Relaxed structures from a DFT study of a Si dangling bond (backed by two Si and one O) near the interface of Al2O3 on Si(001)

They can include metastable forms and reference structures, such as a clean host or a free molecule. Learned potentials proposed many of the starting structures, and made any amorphous part.

A periodic cell (Al54H3O93Si104, charge +1), relaxed in HSE06:
254
Lattice="10.8885 0 0 0 10.8885 0 0.0498 0.3116 31.9149" pbc="T T T"
O 1.361 4.146 0.132
O 3.949 7.032 0.158
Si 8.318 2.549 0.547
Si 5.043 5.876 0.546
Si 5.946 10.386 0.509
Si 0.174 5.236 0.569
Si 10.645 0.439 0.687
Si 7.666 8.713 0.697
Si 2.485 3.113 0.785
Si 2.966 8.193 0.774
Si 6.811 1.297 1.853
Si 9.482 4.125 1.917
Si 1.315 6.897 1.87
Si 6.722 6.926 1.894
Si 9.442 9.667 1.9
Si 1.348 1.494 2.047
Si 4.054 4.288 2.014
Si 4.248 9.628 2.035
Si 5.451 2.778 3.193
Si 8.119 5.536 3.219
Si 10.845 8.264 3.217
Si 2.769 0.085 3.294
Si 8.143 0.089 3.374
Si 10.806 2.81 3.382
Si 2.65 5.594 3.362
Si 5.463 8.217 3.427
Si 4.087 1.475 4.649
Si 6.779 4.151 4.607
Si 9.481 6.903 4.614
Si 1.343 9.604 4.615
Si 9.486 1.441 4.743
Si 1.315 4.187 4.699
Si 4.034 6.895 4.739
Si 6.818 9.59 4.748
Si 5.418 0.091 6.043
Si 2.695 2.803 6.025
Si 8.111 2.82 6.047
Si 5.412 5.487 6.025
Si 10.834 5.551 6.026
Si 10.88 10.946 6.029
Si 8.167 8.221 6.072
Si 2.666 8.262 6.051
Si 1.341 1.426 7.401
Si 6.771 1.444 7.425
Si 4.049 4.142 7.406
Si 9.488 4.175 7.401
Si 1.314 6.889 7.416
Si 6.774 6.852 7.408
Si 4.04 9.613 7.404
Si 9.528 9.594 7.415
Si 5.394 2.785 8.784
Si 10.844 2.787 8.754
Si 2.685 5.505 8.762
Si 8.136 5.507 8.788
Si 5.399 8.23 8.758
Si 10.857 8.241 8.794
Si 2.682 10.947 8.782
Si 8.15 10.953 8.768
Si 4.05 1.398 10.143
Si 1.313 4.142 10.127
Si 6.768 4.141 10.139
Si 4.05 6.855 10.138
Si 6.779 9.583 10.126
Si 9.495 1.426 10.156
Si 9.487 6.889 10.15
Si 1.323 9.588 10.167
Si 2.672 2.754 11.469
Si 8.087 2.761 11.515
Si 5.45 5.523 11.511
Si 10.844 5.519 11.493
Si 2.674 8.193 11.506
Si 8.104 8.219 11.526
Si 5.433 10.935 11.507
Si 10.841 10.939 11.538
Si 4.09 4.091 12.776
Si 9.413 4.197 12.818
Si 4.098 9.513 12.827
Si 1.339 1.412 12.881
Si 6.756 1.395 12.941
Si 1.32 6.838 12.902
Si 9.434 9.585 12.9
Si 6.784 6.868 12.962
Si 10.767 2.838 14.099
Si 2.781 5.417 14.136
Si 10.765 8.187 14.238
Si 2.771 10.866 14.157
Si 5.37 2.794 14.265
Si 5.394 8.207 14.328
Si 8.077 10.904 14.348
Si 8.12 5.485 14.356
Si 1.341 4.111 15.404
Si 9.468 1.522 15.54
Si 1.328 9.553 15.454
Si 4.041 1.375 15.609
Si 4.056 6.72 15.626
Si 6.698 4.104 15.739
Si 9.47 6.862 15.763
Si 6.676 9.56 15.814
Si 0.418 0.518 16.503
Si 2.102 2.22 16.592
Si 0.379 5.712 16.803
Si 2.521 8.027 16.752
Si 8.002 2.645 17.03
Si 5.594 0.394 17.131
Si 5.589 5.657 17.206
Si 7.884 8.021 17.16
O 1.412 6.918 17.411
O 6.997 1.325 17.529
O 6.785 6.773 17.647
O 3.495 8.74 17.808
H 0.094 0.282 17.938
O 2.199 2.365 18.241
O 0.226 4.908 18.205
O 8.423 3.332 18.406
O 8.446 8.744 18.483
O 5.219 0.394 18.766
O 5.239 5.234 18.926
Al 1.073 3.664 19.241
Al 1.678 0.907 19.328
O 2.515 4.793 19.313
O 1.621 10.078 19.35
Al 7.067 0.962 19.411
Al 3.674 8.465 19.496
O 8.821 0.65 19.624
Al 1.183 6.16 19.56
O 5.434 7.896 19.557
O 0.4 2.079 19.727
Al 6.398 6.448 19.692
O 7.981 5.655 19.783
O 10.702 7.289 19.991
O 2.266 7.546 20.026
Al 8.669 9.695 19.986
Al 7.883 3.819 20.07
O 6.653 2.472 20.174
Al 3.942 4.642 20.257
Al 4.47 0.305 20.416
Al 0.892 8.832 20.383
O 6.939 10.3 20.418
O 2.972 1.182 20.49
O 0.455 4.791 20.576
Al 9.159 6.728 20.645
Al 9.908 1.592 20.661
O 4.259 9.53 20.791
O 10.224 9.716 20.823
Al 5.999 8.846 20.984
O 9.2 3.172 21.103
O 8.121 8.18 21.074
O 4.319 3.26 21.3
O 6.118 6.607 21.529
O 3.482 5.608 21.774
O 5.241 0.92 21.886
Al 5.956 2.644 21.942
O 7.047 4.145 21.92
Al 3.072 2.058 22.018
O 10.663 0.997 22.124
Al 10.539 4.621 22.108
O 9.141 5.77 22.144
O 1.423 9.236 22.119
O 1.73 3.228 22.283
Al 4.731 6.529 22.593
Al 10.727 10.082 22.562
O 6.258 9.216 22.725
O 7.445 1.768 22.788
Al 2.278 4.801 22.839
Al 8.456 3.193 22.885
Al 8.268 8.514 22.883
Al 6.742 11.027 22.865
Al 7.295 5.623 22.994
O 0.818 5.741 23.009
O 2.293 1.036 23.241
O 4.051 7.981 23.221
O 10.041 8.329 23.161
O 8.423 10.29 23.238
O 10.215 3.33 23.339
Al 0.643 2.034 23.364
Al 2.501 8.797 23.393
O 5.273 2.812 23.824
O 5.558 5.603 23.811
O 7.657 7.191 23.875
Al 0.095 7.071 23.965
O 8.034 4.397 24.21
Al 5.03 9.253 24.24
O 3.046 4.294 24.331
O 10.898 10.7 24.294
O 5.793 10.92 24.43
Al 4.798 4.296 24.617
O 1.544 7.9 24.586
O 3.276 9.86 24.608
Al 9.243 10.484 24.834
Al 2.154 0.494 24.991
Al 5.103 1.509 24.993
O 1.101 2.157 25.168
O 10.31 6.174 25.323
Al 8.922 5.082 25.542
O 3.48 1.657 25.601
Al 7.42 7.701 25.595
O 5.744 8.346 25.606
O 8.587 9.049 25.641
Al 2.393 3.232 25.765
O 8.589 0.605 26.15
Al 2.037 8.468 26.227
O 4.53 4.384 26.395
O 7.755 6.112 26.374
O 1.553 10.265 26.446
O 5.923 2.071 26.473
O 1.893 4.928 26.531
O 3.516 7.472 26.734
O 9.896 4.228 26.768
Al 0.312 5.754 26.898
Al 3.442 5.736 27.023
Al 7.377 1.381 27.127
O 0.834 7.531 27.17
Al 8.258 9.774 27.304
Al 5.242 8.137 27.394
Al 4.771 2.888 27.619
O 7.293 8.292 27.618
O 2.806 2.907 27.673
Al 0.48 10.857 27.751
O 9.975 9.737 27.878
Al 9.709 2.98 27.964
O 7.997 2.644 28.138
Al 7.654 6.586 28.118
O 5.702 6.554 28.227
O 7.073 10.899 28.167
O 10.676 1.531 28.296
Al 10.651 8.151 28.447
O 4.732 9.431 28.371
O 9.472 6.882 28.495
O 0.542 5.219 28.647
O 4.488 1.37 28.724
Al 1.955 4.206 28.778
O 3.363 5.296 28.788
Al 2.759 1.568 28.91
O 5.643 3.8 28.899
O 1.848 10.969 28.962
Al 5.49 10.762 29.112
O 7.995 5.222 29.248
Al 5.039 5.415 29.389
Al 7.322 3.633 29.5
Al 9.845 5.404 29.602
O 9.928 3.505 29.656
O 1.696 2.729 29.828
O 0.549 8.66 29.835
Al 10.909 2.094 30.152
Al 1.41 9.973 30.398
O 5.689 10.891 30.845
O 0.411 0.477 31.045
O 5.483 5.561 31.03
O 7.529 3.161 31.132
O 10.303 5.972 31.17
H 8.134 8.622 31.236
H 3.31 2.754 31.621
O 2.545 9.562 31.573
O 9.747 1.978 31.898

A periodic cell (Al54H3O93Si104, charge +1), relaxed in HSE06:
254
Lattice="10.8885 0 0 0 10.8885 0 0.0498 0.3116 31.9149" pbc="T T T"
O 1.429 4.215 0.087
O 4.013 7.076 0.135
Si 0.223 5.277 0.545
Si 5.093 5.91 0.536
Si 5.995 10.415 0.504
Si 8.365 2.571 0.552
Si 10.688 0.446 0.684
Si 2.544 3.167 0.732
Si 3.021 8.234 0.735
Si 7.723 8.753 0.668
Si 6.859 1.325 1.844
Si 1.368 6.942 1.829
Si 9.546 4.155 1.892
Si 6.785 6.963 1.858
Si 9.486 9.694 1.893
Si 1.411 1.537 1.993
Si 4.101 4.327 1.992
Si 4.298 9.665 2.009
Si 2.831 0.14 3.25
Si 5.509 2.824 3.159
Si 8.187 5.58 3.177
Si 0.022 8.305 3.183
Si 10.877 2.849 3.342
Si 2.702 5.644 3.324
Si 8.197 0.129 3.355
Si 5.527 8.258 3.386
Si 4.148 1.525 4.607
Si 6.844 4.201 4.557
Si 9.546 6.947 4.57
Si 1.408 9.658 4.564
Si 9.551 1.489 4.698
Si 1.375 4.235 4.655
Si 4.095 6.944 4.688
Si 6.873 9.632 4.713
Si 0.062 0.112 5.973
Si 5.483 0.147 5.996
Si 2.762 2.861 5.975
Si 8.181 2.878 5.992
Si 5.482 5.544 5.962
Si 0.012 5.604 5.979
Si 2.738 8.322 5.993
Si 8.237 8.273 6.021
Si 1.407 1.484 7.338
Si 4.123 4.207 7.338
Si 9.554 4.233 7.345
Si 6.841 6.907 7.34
Si 4.107 9.671 7.348
Si 6.841 1.505 7.364
Si 1.389 6.952 7.351
Si 9.601 9.654 7.35
Si 2.75 0.124 8.714
Si 8.23 0.132 8.696
Si 0.028 2.848 8.687
Si 5.468 2.862 8.711
Si 2.768 5.576 8.689
Si 8.204 5.575 8.717
Si 0.05 8.311 8.721
Si 5.479 8.291 8.686
Si 1.397 4.21 10.037
Si 6.863 9.648 10.04
Si 4.116 1.482 10.052
Si 9.57 1.492 10.089
Si 6.843 4.213 10.068
Si 4.132 6.926 10.066
Si 9.563 6.963 10.058
Si 1.394 9.661 10.1
Si 5.518 0.141 11.38
Si 2.74 2.827 11.392
Si 8.167 2.839 11.436
Si 0.039 5.595 11.377
Si 5.531 5.596 11.439
Si 2.761 8.273 11.423
Si 8.209 8.306 11.439
Si 0.031 0.129 11.475
Si 4.163 4.16 12.69
Si 9.528 4.266 12.709
Si 4.175 9.651 12.7
Si 1.402 1.502 12.819
Si 6.827 1.462 12.833
Si 1.386 6.913 12.783
Si 9.522 9.669 12.843
Si 6.893 6.954 12.854
Si 2.809 5.473 14.01
Si 10.835 2.924 14.06
Si 10.884 8.266 14.149
Si 5.54 8.392 14.144
Si 2.861 10.979 14.074
Si 5.43 2.828 14.161
Si 8.275 5.582 14.23
Si 8.149 11.016 14.264
Si 4.088 6.941 15.303
Si 1.425 4.171 15.372
Si 1.437 9.656 15.361
Si 9.512 1.615 15.508
Si 6.884 4.081 15.533
Si 4.098 1.458 15.58
Si 9.612 6.946 15.674
Si 6.77 9.694 15.731
Si 0.47 0.581 16.416
Si 5.877 5.958 16.391
Si 2.15 2.273 16.58
Si 2.637 8.148 16.664
Si 0.505 5.796 16.756
Si 8.029 8.147 17.014
Si 5.606 0.439 17.118
Si 8.026 2.664 17.073
O 6.888 6.899 17.215
O 1.55 7.012 17.168
O 6.989 1.374 17.526
H 0.129 0.291 17.834
O 3.59 8.72 17.809
O 2.174 2.358 18.234
O 0.392 5.034 18.189
O 8.538 8.759 18.398
O 8.383 3.338 18.462
O 5.205 0.38 18.745
Al 1.618 0.867 19.3
Al 1.008 3.642 19.257
O 1.495 10.047 19.274
Al 7.025 0.887 19.445
Al 3.759 8.258 19.465
O 8.785 0.609 19.617
O 2.438 4.681 19.597
O 5.275 4.833 19.599
O 5.484 7.651 19.562
O 0.336 2.05 19.682
Al 1.145 6.064 19.748
O 7.915 5.602 19.845
Al 6.248 6.154 20.016
O 2.254 7.483 19.987
Al 8.659 9.63 19.951
Al 7.74 3.765 20.139
O 10.692 7.23 20.081
O 6.603 2.356 20.267
O 6.927 10.159 20.32
Al 4.43 0.2 20.427
Al 0.87 8.798 20.359
O 2.897 1.057 20.516
Al 3.882 4.464 20.522
O 0.207 4.713 20.548
Al 9.849 1.574 20.647
Al 9.139 6.611 20.704
O 4.3 9.392 20.706
O 10.185 9.643 20.814
Al 6.051 8.702 20.974
O 8.104 8.099 21.085
O 9.103 3.11 21.172
O 4.156 3.066 21.568
O 6.103 6.629 21.752
O 5.27 0.752 21.881
Al 2.809 1.966 22.039
Al 5.869 2.524 22.033
O 6.944 4.08 22.009
O 3.428 5.519 21.978
O 10.645 0.928 22.053
O 1.394 9.215 22.116
Al 10.487 4.434 22.163
O 9.097 5.673 22.228
O 1.53 3.185 22.319
Al 10.658 10.035 22.529
Al 4.67 6.476 22.746
O 6.24 9.147 22.731
O 7.384 1.687 22.871
Al 8.227 8.451 22.891
Al 6.693 10.944 22.891
Al 8.35 3.13 22.96
Al 2.201 4.68 22.965
O 0.746 5.636 23.042
Al 7.245 5.577 23.088
O 10.015 8.31 23.188
O 8.377 10.229 23.235
O 2.182 0.959 23.324
O 4.002 7.967 23.266
O 10.095 3.167 23.45
Al 2.452 8.779 23.411
Al 0.432 1.789 23.539
O 5.305 2.741 23.933
O 7.662 7.151 23.944
O 5.509 5.564 23.96
Al 0.041 7.006 23.96
O 10.758 10.835 24.249
O 7.971 4.35 24.29
Al 5.003 9.196 24.267
O 3.007 4.143 24.412
O 5.764 10.846 24.475
O 1.49 7.861 24.583
Al 4.768 4.207 24.692
O 3.239 9.808 24.664
Al 9.142 10.486 24.834
Al 2.191 0.461 25.079
Al 5.112 1.44 25.071
O 1.071 2.059 25.306
O 10.281 6.144 25.351
Al 8.89 5.059 25.583
Al 7.407 7.68 25.642
O 5.721 8.301 25.637
O 3.485 1.595 25.679
O 8.561 9.045 25.677
Al 2.352 3.165 25.849
O 8.555 0.597 26.183
Al 2.005 8.428 26.221
O 7.741 6.096 26.427
O 1.484 10.221 26.433
O 4.507 4.343 26.466
O 5.903 2.026 26.551
O 1.87 4.901 26.566
O 9.881 4.218 26.805
O 3.483 7.439 26.754
Al 0.292 5.733 26.919
Al 3.417 5.704 27.061
Al 7.369 1.366 27.186
O 0.807 7.509 27.185
Al 8.242 9.756 27.343
Al 5.209 8.113 27.414
O 2.773 2.885 27.723
Al 4.75 2.863 27.673
O 7.272 8.281 27.651
Al 0.44 10.858 27.741
O 9.957 9.723 27.92
Al 9.691 2.977 27.997
O 7.983 2.64 28.18
Al 7.635 6.581 28.157
O 7.068 10.879 28.216
O 10.641 1.519 28.328
O 5.676 6.54 28.251
O 4.71 9.419 28.383
O 9.45 6.882 28.53
Al 10.645 8.136 28.474
O 0.527 5.217 28.676
O 4.457 1.351 28.772
Al 1.929 4.194 28.833
O 3.341 5.277 28.833
Al 2.729 1.546 28.948
O 5.624 3.779 28.948
O 1.819 10.948 28.94
Al 5.474 10.745 29.128
O 7.979 5.219 29.283
Al 5.024 5.401 29.411
Al 7.306 3.634 29.532
Al 9.83 5.405 29.62
O 9.92 3.507 29.683
O 1.671 2.705 29.873
O 0.558 8.615 29.867
Al 10.881 2.079 30.171
Al 1.409 9.952 30.383
O 5.71 10.901 30.85
O 0.412 0.449 31.042
O 5.519 5.564 31.035
O 7.543 3.167 31.159
O 10.306 5.997 31.174
H 8.198 8.679 31.206
O 2.597 9.595 31.528
H 3.389 2.837 31.567
O 9.786 1.987 31.894

A periodic cell (Al54H3O93Si104, net moment 1 μB), relaxed in HSE06:
254
Lattice="10.8885 0 0 0 10.8885 0 0.0498 0.3116 31.9149" pbc="T T T"
O 1.425 4.218 0.09
O 4.015 7.083 0.131
Si 0.221 5.282 0.545
Si 5.095 5.917 0.535
Si 5.997 10.419 0.506
Si 8.367 2.576 0.55
Si 10.692 0.454 0.682
Si 2.543 3.172 0.731
Si 3.023 8.24 0.735
Si 7.727 8.759 0.669
Si 6.863 1.331 1.844
Si 1.37 6.947 1.828
Si 9.547 4.16 1.892
Si 6.788 6.968 1.857
Si 9.492 9.702 1.892
Si 1.414 1.543 1.993
Si 4.103 4.332 1.989
Si 4.299 9.67 2.009
Si 5.513 2.831 3.16
Si 8.19 5.586 3.178
Si 0.026 8.312 3.185
Si 2.834 0.146 3.251
Si 10.88 2.855 3.343
Si 2.705 5.65 3.323
Si 8.202 0.135 3.356
Si 5.53 8.265 3.386
Si 4.152 1.532 4.608
Si 6.849 4.208 4.558
Si 9.55 6.954 4.572
Si 1.412 9.664 4.566
Si 9.556 1.496 4.7
Si 1.378 4.242 4.656
Si 4.099 6.952 4.688
Si 6.877 9.639 4.714
Si 0.068 0.12 5.975
Si 5.487 0.154 5.998
Si 2.768 2.869 5.976
Si 8.186 2.885 5.995
Si 0.017 5.611 5.981
Si 5.488 5.554 5.961
Si 2.743 8.33 5.995
Si 8.241 8.28 6.023
Si 1.413 1.492 7.341
Si 4.131 4.218 7.336
Si 9.559 4.24 7.349
Si 6.846 6.915 7.345
Si 6.846 1.512 7.366
Si 1.394 6.959 7.353
Si 4.112 9.678 7.352
Si 9.606 9.661 7.352
Si 2.756 0.134 8.718
Si 8.236 0.138 8.698
Si 0.035 2.856 8.691
Si 5.476 2.874 8.71
Si 2.778 5.585 8.689
Si 8.209 5.583 8.723
Si 0.054 8.318 8.724
Si 5.484 8.299 8.692
Si 1.408 4.221 10.036
Si 6.87 9.657 10.045
Si 4.124 1.497 10.051
Si 9.575 1.499 10.092
Si 6.849 4.22 10.075
Si 4.138 6.933 10.073
Si 9.569 6.971 10.064
Si 1.4 9.667 10.102
Si 5.527 0.161 11.377
Si 2.749 2.84 11.394
Si 8.181 2.849 11.444
Si 0.055 5.604 11.377
Si 5.537 5.603 11.447
Si 2.769 8.285 11.428
Si 8.208 8.307 11.447
Si 0.034 0.133 11.478
Si 4.167 4.169 12.7
Si 9.545 4.283 12.71
Si 4.193 9.665 12.691
Si 1.41 1.509 12.816
Si 6.836 1.476 12.842
Si 1.395 6.922 12.791
Si 9.524 9.672 12.848
Si 6.9 6.951 12.868
Si 2.834 5.506 14.024
Si 10.845 2.93 14.056
Si 5.524 8.388 14.135
Si 2.866 10.983 14.064
Si 5.455 2.857 14.172
Si 8.276 5.561 14.233
Si 10.883 8.268 14.158
Si 8.155 11.021 14.272
Si 4.159 6.926 15.321
Si 1.438 4.184 15.361
Si 1.448 9.657 15.358
Si 9.508 1.638 15.512
Si 6.843 4.176 15.547
Si 4.107 1.468 15.56
Si 9.602 6.94 15.675
Si 6.772 9.674 15.718
Si 0.478 0.595 16.396
Si 2.16 2.281 16.56
Si 2.666 8.123 16.626
Si 5.727 5.867 16.696
Si 0.512 5.801 16.754
Si 7.978 2.708 17.036
Si 7.996 8.109 17.026
Si 5.609 0.43 17.089
O 1.555 7.015 17.166
O 6.889 6.898 17.286
O 6.983 1.374 17.506
H 0.164 0.313 17.825
O 3.577 8.724 17.801
O 2.176 2.358 18.221
O 0.413 5.036 18.197
O 8.534 8.765 18.392
O 8.326 3.334 18.458
O 5.209 0.376 18.724
Al 1.048 3.631 19.24
Al 1.615 0.859 19.279
O 1.489 10.04 19.288
Al 7.032 0.891 19.405
Al 3.737 8.266 19.453
O 8.789 0.609 19.606
O 2.479 4.675 19.585
O 5.446 7.632 19.593
O 0.347 2.052 19.683
O 5.363 4.751 19.715
Al 1.157 6.051 19.738
O 7.922 5.606 19.85
Al 8.654 9.637 19.934
Al 6.257 6.156 20.012
O 2.248 7.477 19.996
Al 7.68 3.77 20.122
O 10.692 7.21 20.085
O 6.593 2.318 20.286
O 6.918 10.171 20.317
Al 4.446 0.209 20.401
Al 0.86 8.783 20.353
O 2.907 1.058 20.491
Al 3.9 4.441 20.539
Al 9.842 1.592 20.63
O 0.268 4.684 20.566
Al 9.125 6.63 20.692
O 4.291 9.405 20.691
O 10.174 9.626 20.813
Al 6.034 8.718 20.961
O 8.086 8.106 21.078
O 9.083 3.126 21.154
O 4.151 3.049 21.596
O 6.115 6.607 21.765
O 5.24 0.744 21.899
O 10.624 0.928 22.044
Al 2.836 1.913 22.042
Al 5.865 2.509 22.037
O 6.939 4.062 22.028
O 3.419 5.499 21.988
Al 10.449 4.446 22.141
O 1.384 9.2 22.112
O 9.091 5.692 22.221
O 1.548 3.119 22.368
Al 10.656 10.033 22.519
Al 4.667 6.465 22.737
O 6.225 9.14 22.726
O 7.374 1.675 22.885
Al 8.218 8.445 22.88
Al 6.677 10.935 22.89
Al 8.338 3.123 22.95
Al 2.19 4.649 22.962
O 0.734 5.608 23.046
Al 7.234 5.576 23.079
O 10.004 8.302 23.183
O 8.358 10.218 23.246
O 2.189 0.895 23.311
O 3.996 7.96 23.253
O 10.085 3.173 23.426
Al 2.44 8.761 23.403
Al 0.451 1.816 23.492
O 5.299 2.734 23.949
Al 10.919 6.992 23.943
O 7.659 7.149 23.944
O 5.5 5.567 23.969
O 10.764 10.812 24.242
O 7.97 4.351 24.288
Al 4.993 9.178 24.264
O 3 4.151 24.428
O 5.739 10.831 24.476
O 1.481 7.835 24.57
Al 4.765 4.206 24.692
O 3.211 9.756 24.705
Al 9.147 10.473 24.83
Al 2.157 0.44 25.066
Al 5.093 1.426 25.071
O 1.062 2.058 25.275
O 10.278 6.144 25.349
Al 8.888 5.059 25.577
Al 7.408 7.678 25.635
O 5.722 8.295 25.637
O 3.462 1.57 25.667
O 8.567 9.037 25.686
Al 2.349 3.144 25.836
O 8.552 0.587 26.182
Al 2.017 8.438 26.191
O 7.742 6.098 26.429
O 1.462 10.223 26.436
O 4.517 4.341 26.47
O 5.888 2.008 26.554
O 1.869 4.884 26.595
O 3.486 7.434 26.749
O 9.88 4.218 26.801
Al 0.291 5.742 26.912
Al 3.426 5.701 27.054
Al 7.364 1.361 27.179
O 0.815 7.517 27.173
Al 8.241 9.755 27.344
Al 5.21 8.112 27.412
O 2.781 2.872 27.708
Al 4.753 2.863 27.675
O 7.265 8.285 27.66
Al 0.432 10.858 27.745
O 9.952 9.725 27.931
Al 9.685 2.978 27.99
O 7.976 2.642 28.17
Al 7.635 6.586 28.155
O 7.068 10.881 28.219
O 10.635 1.522 28.324
O 5.674 6.54 28.251
O 4.709 9.419 28.383
O 9.451 6.891 28.528
Al 10.653 8.137 28.465
O 0.52 5.229 28.674
O 4.457 1.353 28.782
Al 1.924 4.199 28.786
O 3.343 5.272 28.826
Al 2.728 1.549 28.944
O 1.817 10.953 28.939
O 5.628 3.779 28.95
Al 5.473 10.746 29.129
O 7.98 5.224 29.28
Al 5.022 5.4 29.41
Al 7.31 3.636 29.528
Al 9.83 5.411 29.617
O 9.913 3.511 29.675
O 1.665 2.719 29.851
O 0.566 8.616 29.86
Al 10.881 2.088 30.166
Al 1.41 9.956 30.381
O 5.714 10.9 30.85
O 0.415 0.457 31.038
O 5.519 5.57 31.033
O 7.546 3.17 31.155
O 10.303 6 31.173
H 8.2 8.688 31.205
O 2.598 9.6 31.526
H 3.381 2.841 31.559
O 9.79 1.995 31.889
